Relaxed structures: P6222 TaGe2(10-10) on Fm-3m CaO(100)

2 cells of TaGe2(10-10) on 6 of CaO(100), with [0001] along [011]; the film is strained by +2.7% and +0.7% in the plane and −0.4% along its normal. The learned potential PET-MAD placed the film on the substrate, for up to three pairs of terminations. DFT then relaxed up to 6 Å on each side of the interface, with the rest of the substrate held and the rest of the film rigid, and the same atoms of each slab alone.

The interface (48 Ca, 36 Ge, 48 O and 18 Ta atoms), relaxed in r2SCAN+rVV10:
150
Lattice="6.7783 0 0 0 10.1675 0 0 0 44.8" pbc="T T F"
Ca 1.696 1.692 6.93
Ca 5.085 1.692 6.93
Ca 1.696 5.081 6.93
Ca 5.085 5.081 6.93
Ca 1.696 8.47 6.93
Ca 5.085 8.47 6.93
O -0.001 3.386 6.961
O 3.389 3.386 6.961
O -0.001 6.775 6.961
O 3.389 6.775 6.961
O -0.001 10.165 6.961
O 3.389 10.165 6.961
O 1.694 1.694 9.306
O 5.083 1.694 9.306
Ca 0.001 3.388 9.296
Ca 3.39 3.388 9.296
O 1.694 5.084 9.306
O 5.083 5.084 9.306
Ca 0.001 6.777 9.296
Ca 3.39 6.777 9.296
O 1.694 8.473 9.306
O 5.083 8.473 9.306
Ca 0.001 10.166 9.296
Ca 3.39 10.166 9.296
O 0 0 11.688
O 3.389 0 11.688
Ca 1.695 1.695 11.688
Ca 5.084 1.695 11.688
O 0 3.389 11.688
O 3.389 3.389 11.688
Ca 1.695 5.084 11.688
Ca 5.084 5.084 11.688
O 0 6.778 11.688
O 3.389 6.778 11.688
Ca 1.695 8.473 11.688
Ca 5.084 8.473 11.688
Ca 0 0 14.084
Ca 3.389 0 14.084
O 1.695 1.695 14.084
O 5.084 1.695 14.084
Ca 0 3.389 14.084
Ca 3.389 3.389 14.084
O 1.695 5.084 14.084
O 5.084 5.084 14.084
Ca 0 6.778 14.084
Ca 3.389 6.778 14.084
O 1.695 8.473 14.084
O 5.084 8.473 14.084
O 0 0 16.481
O 3.389 0 16.481
Ca 1.695 1.695 16.481
Ca 5.084 1.695 16.481
O 0 3.389 16.481
O 3.389 3.389 16.481
Ca 1.695 5.084 16.481
Ca 5.084 5.084 16.481
O 0 6.778 16.481
O 3.389 6.778 16.481
Ca 1.695 8.473 16.481
Ca 5.084 8.473 16.481
Ca 0 0 18.877
Ca 3.389 0 18.877
O 1.695 1.695 18.877
O 5.084 1.695 18.877
Ca 0 3.389 18.877
Ca 3.389 3.389 18.877
O 1.695 5.084 18.877
O 5.084 5.084 18.877
Ca 0 6.778 18.877
Ca 3.389 6.778 18.877
O 1.695 8.473 18.877
O 5.084 8.473 18.877
O 3.373 3.359 21.23
Ca 5.084 5.084 21.195
O 0.015 6.809 21.23
O 0.069 -0.001 21.35
Ca 1.69 1.692 21.255
Ca 5.096 1.669 21.285
O 0.014 3.358 21.278
Ca 1.694 5.084 21.254
O 3.375 6.809 21.278
Ca 1.699 8.475 21.255
Ca 5.072 8.499 21.285
O 3.321 0.001 21.35
O 5.083 5.083 23.425
O 5.082 1.673 23.512
O 1.694 5.084 23.496
O 5.085 8.494 23.512
Ca 3.449 3.474 23.573
Ca 6.718 6.693 23.573
Ca 6.662 3.482 23.735
Ca 3.505 6.686 23.734
Ca 3.515 0.015 23.923
Ca 6.654 10.152 23.922
O 1.789 1.849 24.179
O 1.599 8.317 24.18
Ta 1.744 2.36 26.119
Ta 1.644 7.802 26.12
Ge 6.056 1.541 26.52
Ge 4.036 3.609 26.513
Ge 6.131 6.552 26.513
Ge 4.111 8.621 26.521
Ge 1.694 5.081 27.093
Ge 1.694 10.165 27.278
Ta 6.254 3.835 28.014
Ta 3.913 6.327 28.014
Ta 3.906 1.309 28.056
Ta 6.261 8.853 28.056
Ge 1.677 2.567 28.861
Ge 1.711 7.594 28.861
Ge 6.231 1.296 29.405
Ge 3.937 3.788 29.404
Ge 6.23 6.373 29.404
Ge 3.935 8.865 29.405
Ta 1.694 5.081 30.169
Ta 1.694 10.165 30.169
Ge 3.967 1.3 30.835
Ge 6.197 3.784 30.832
Ge 3.969 6.377 30.833
Ge 6.199 8.861 30.835
Ge 1.695 2.538 31.558
Ge 1.695 7.622 31.558
Ta 6.222 1.268 32.282
Ta 3.944 3.81 32.285
Ta 6.222 6.351 32.282
Ta 3.944 8.894 32.285
Ge 1.696 0.001 33.054
Ge 1.696 5.085 33.054
Ge 3.964 1.236 33.727
Ge 6.208 3.843 33.723
Ge 3.964 6.32 33.727
Ge 6.208 8.926 33.723
Ta 1.696 2.541 34.358
Ta 1.696 7.625 34.358
Ge 6.245 1.24 35.13
Ge 3.931 3.838 35.122
Ge 6.245 6.324 35.13
Ge 3.931 8.922 35.122
Ge 1.698 5.075 36.05
Ge 1.698 10.159 36.05
Ta 3.911 1.34 36.472
Ta 6.256 3.738 36.47
Ta 3.911 6.424 36.472
Ta 6.256 8.822 36.47
Ge 1.696 2.533 37.267
Ge 1.696 7.616 37.267
Ge 6.215 1.012 37.898
Ge 3.956 4.06 37.886
Ge 6.215 6.096 37.898
Ge 3.956 9.144 37.886

The strained slab of P6222 TaGe2(10-10) alone (36 Ge and 18 Ta atoms), relaxed in r2SCAN+rVV10:
54
Lattice="6.7783 0 0 0 10.1675 0 0 0 25.6" pbc="T T F"
Ta 1.705 2.529 7.009
Ta 1.705 7.613 7.009
Ge 6.079 1.514 7.102
Ge 4.099 3.555 7.098
Ge 6.079 6.598 7.102
Ge 4.099 8.639 7.098
Ge 1.688 5.074 7.873
Ge 1.688 10.158 7.873
Ta 3.899 1.279 8.707
Ta 6.257 3.797 8.711
Ta 3.899 6.363 8.707
Ta 6.257 8.881 8.711
Ge 1.689 2.535 9.594
Ge 1.689 7.619 9.594
Ge 6.225 1.286 10.054
Ge 3.935 3.785 10.053
Ge 6.225 6.37 10.054
Ge 3.935 8.869 10.053
Ta 1.692 5.077 10.851
Ta 1.692 10.161 10.851
Ge 3.973 1.294 11.51
Ge 6.185 3.777 11.509
Ge 3.973 6.378 11.51
Ge 6.185 8.861 11.509
Ge 1.692 2.535 12.244
Ge 1.692 7.619 12.244
Ta 6.219 1.265 12.967
Ta 3.941 3.807 12.971
Ta 6.219 6.348 12.967
Ta 3.941 8.89 12.971
Ge 1.692 5.082 13.74
Ge 1.692 10.165 13.74
Ge 3.961 1.233 14.413
Ge 6.205 3.84 14.409
Ge 3.961 6.317 14.413
Ge 6.205 8.923 14.409
Ta 1.692 2.538 15.044
Ta 1.692 7.621 15.044
Ge 6.242 1.237 15.816
Ge 3.928 3.835 15.808
Ge 6.242 6.321 15.816
Ge 3.928 8.919 15.808
Ge 1.694 5.072 16.735
Ge 1.694 10.156 16.735
Ta 3.908 1.337 17.158
Ta 6.253 3.735 17.156
Ta 3.908 6.421 17.158
Ta 6.253 8.819 17.156
Ge 1.692 2.529 17.952
Ge 1.692 7.613 17.952
Ge 6.212 1.009 18.584
Ge 3.952 4.057 18.572
Ge 6.212 6.093 18.584
Ge 3.952 9.141 18.572

The interface (48 Ca, 36 Ge, 48 O and 18 Ta atoms), relaxed in r2SCAN+rVV10:
150
Lattice="6.7783 0 0 0 10.1675 0 0 0 44.8" pbc="T T F"
Ca 1.696 1.692 7.007
Ca 5.085 1.692 7.007
O -0.001 3.386 7.038
O 3.389 3.386 7.038
Ca 1.696 5.081 7.007
Ca 5.085 5.081 7.007
O -0.001 6.775 7.038
O 3.389 6.775 7.038
Ca 1.696 8.47 7.007
Ca 5.085 8.47 7.007
O -0.001 10.165 7.038
O 3.389 10.165 7.038
O 1.694 1.694 9.383
O 5.083 1.694 9.383
Ca 0.001 3.388 9.373
Ca 3.39 3.388 9.373
O 1.694 5.084 9.383
O 5.083 5.084 9.383
Ca 0.001 6.777 9.373
Ca 3.39 6.777 9.373
O 1.694 8.473 9.383
O 5.083 8.473 9.383
Ca 0.001 10.166 9.373
Ca 3.39 10.166 9.373
O 0 0 11.765
O 3.389 0 11.765
Ca 1.695 1.695 11.765
Ca 5.084 1.695 11.765
O 0 3.389 11.765
O 3.389 3.389 11.765
Ca 1.695 5.084 11.765
Ca 5.084 5.084 11.765
O 0 6.778 11.765
O 3.389 6.778 11.765
Ca 1.695 8.473 11.765
Ca 5.084 8.473 11.765
Ca 0 0 14.161
Ca 3.389 0 14.161
O 1.695 1.695 14.161
O 5.084 1.695 14.161
Ca 0 3.389 14.161
Ca 3.389 3.389 14.161
O 1.695 5.084 14.161
O 5.084 5.084 14.161
Ca 0 6.778 14.161
Ca 3.389 6.778 14.161
O 1.695 8.473 14.161
O 5.084 8.473 14.161
O 0 0 16.558
O 3.389 0 16.558
Ca 1.695 1.695 16.558
Ca 5.084 1.695 16.558
O 0 3.389 16.558
O 3.389 3.389 16.558
Ca 1.695 5.084 16.558
Ca 5.084 5.084 16.558
O 0 6.778 16.558
O 3.389 6.778 16.558
Ca 1.695 8.473 16.558
Ca 5.084 8.473 16.558
Ca 0 0 18.954
Ca 3.389 0 18.954
O 1.695 1.695 18.954
O 5.084 1.695 18.954
Ca 0 3.389 18.954
Ca 3.389 3.389 18.954
O 1.695 5.084 18.954
O 5.084 5.084 18.954
Ca 0 6.778 18.954
Ca 3.389 6.778 18.954
O 1.695 8.473 18.954
O 5.084 8.473 18.954
Ca 1.699 1.694 21.335
Ca 5.08 1.69 21.306
O 0.004 3.404 21.34
O 3.379 3.403 21.341
Ca 5.074 5.074 21.341
Ca 1.718 8.485 21.324
Ca 5.064 8.48 21.337
O 0.018 10.134 21.336
O 3.378 10.144 21.343
Ca 1.695 5.068 21.356
O 0.048 6.79 21.371
O 3.34 6.784 21.404
O 1.706 1.693 23.571
O 5.082 1.685 23.566
O 5.05 5.079 23.582
O 5.087 8.472 23.592
Ca 6.757 0.029 23.702
Ca 3.429 3.311 23.748
Ca 6.701 6.814 23.697
Ca 3.46 0.08 23.828
Ca 6.702 3.296 23.769
O 1.663 5.061 23.872
Ca 3.503 6.77 23.871
O 1.729 8.53 24.09
Ge 1.532 4.796 25.806
Ge 1.867 8.914 26.068
Ge 6.459 1.119 26.447
Ge 6.271 6.146 26.449
Ge 4.231 2.505 26.854
Ge 4.229 7.785 26.925
Ta 6.511 3.656 27.611
Ta 2.036 1.185 27.661
Ta 2.05 6.488 27.69
Ta 6.529 8.818 27.686
Ge 4.319 0.048 28.344
Ge 4.278 5.082 28.265
Ge 2.068 3.771 28.865
Ge 2.079 8.938 29.035
Ge 6.536 1.208 29.102
Ge 6.541 6.314 29.064
Ta 4.3 2.526 29.784
Ta 4.301 7.589 29.801
Ge 2.041 1.233 30.429
Ge 6.584 3.819 30.401
Ge 2.048 6.275 30.438
Ge 6.562 8.9 30.436
Ge 4.303 5.043 31.117
Ge 4.295 10.14 31.137
Ta 6.543 1.241 31.877
Ta 2.043 3.783 31.874
Ta 6.543 6.325 31.877
Ta 2.043 8.866 31.874
Ge 4.294 2.515 32.602
Ge 4.294 7.599 32.602
Ge 2.01 1.271 33.318
Ge 6.58 3.756 33.321
Ge 2.01 6.355 33.318
Ge 6.58 8.839 33.321
Ta 4.295 5.057 33.99
Ta 4.295 10.141 33.99
Ge 6.546 1.23 34.778
Ge 2.046 3.798 34.779
Ge 6.546 6.314 34.778
Ge 2.046 8.881 34.779
Ge 4.295 2.514 35.245
Ge 4.295 7.598 35.245
Ta 2.071 1.272 36.119
Ta 6.519 3.75 36.122
Ta 2.071 6.356 36.119
Ta 6.519 8.834 36.122
Ge 4.297 5.062 37.017
Ge 4.297 10.146 37.017
Ge 6.714 1.448 37.723
Ge 1.894 3.578 37.718
Ge 6.714 6.531 37.723
Ge 1.894 8.662 37.718
Ta 4.305 2.52 37.835
Ta 4.305 7.604 37.835

The strained slab of P6222 TaGe2(10-10) alone (36 Ge and 18 Ta atoms), relaxed in r2SCAN+rVV10:
54
Lattice="6.7783 0 0 0 10.1675 0 0 0 25.6" pbc="T T F"
Ge 6.588 0.888 6.982
Ge 1.965 4.139 6.954
Ge 6.617 5.952 6.956
Ge 1.994 9.203 6.981
Ge 4.284 2.496 7.592
Ge 4.299 7.592 7.593
Ta 2.067 1.352 8.43
Ta 6.507 3.633 8.422
Ta 2.076 6.455 8.423
Ta 6.516 8.736 8.429
Ge 4.292 5.044 8.981
Ge 4.292 10.128 8.996
Ge 6.503 1.179 9.749
Ge 2.076 3.82 9.734
Ge 6.506 6.267 9.735
Ge 2.079 8.908 9.749
Ta 4.289 2.504 10.539
Ta 4.293 7.584 10.539
Ge 2.019 1.202 11.172
Ge 6.564 3.807 11.169
Ge 2.018 6.283 11.168
Ge 6.563 8.887 11.172
Ge 4.293 5.045 11.862
Ge 4.293 10.129 11.866
Ta 6.543 1.232 12.625
Ta 2.042 3.773 12.621
Ta 6.543 6.315 12.625
Ta 2.042 8.857 12.621
Ge 4.293 2.506 13.349
Ge 4.293 7.59 13.349
Ge 2.009 1.262 14.065
Ge 6.58 3.746 14.068
Ge 2.009 6.346 14.065
Ge 6.58 8.83 14.068
Ta 4.295 5.048 14.738
Ta 4.295 10.132 14.738
Ge 6.546 1.22 15.526
Ge 2.046 3.788 15.527
Ge 6.546 6.304 15.526
Ge 2.046 8.872 15.527
Ge 4.294 2.505 15.993
Ge 4.294 7.588 15.993
Ta 2.07 1.263 16.867
Ta 6.518 3.74 16.869
Ta 2.07 6.347 16.867
Ta 6.518 8.824 16.869
Ge 4.296 5.053 17.765
Ge 4.296 10.137 17.765
Ge 6.713 1.438 18.47
Ge 1.893 3.569 18.465
Ge 6.713 6.522 18.47
Ge 1.893 8.653 18.465
Ta 4.304 2.511 18.583
Ta 4.304 7.594 18.583
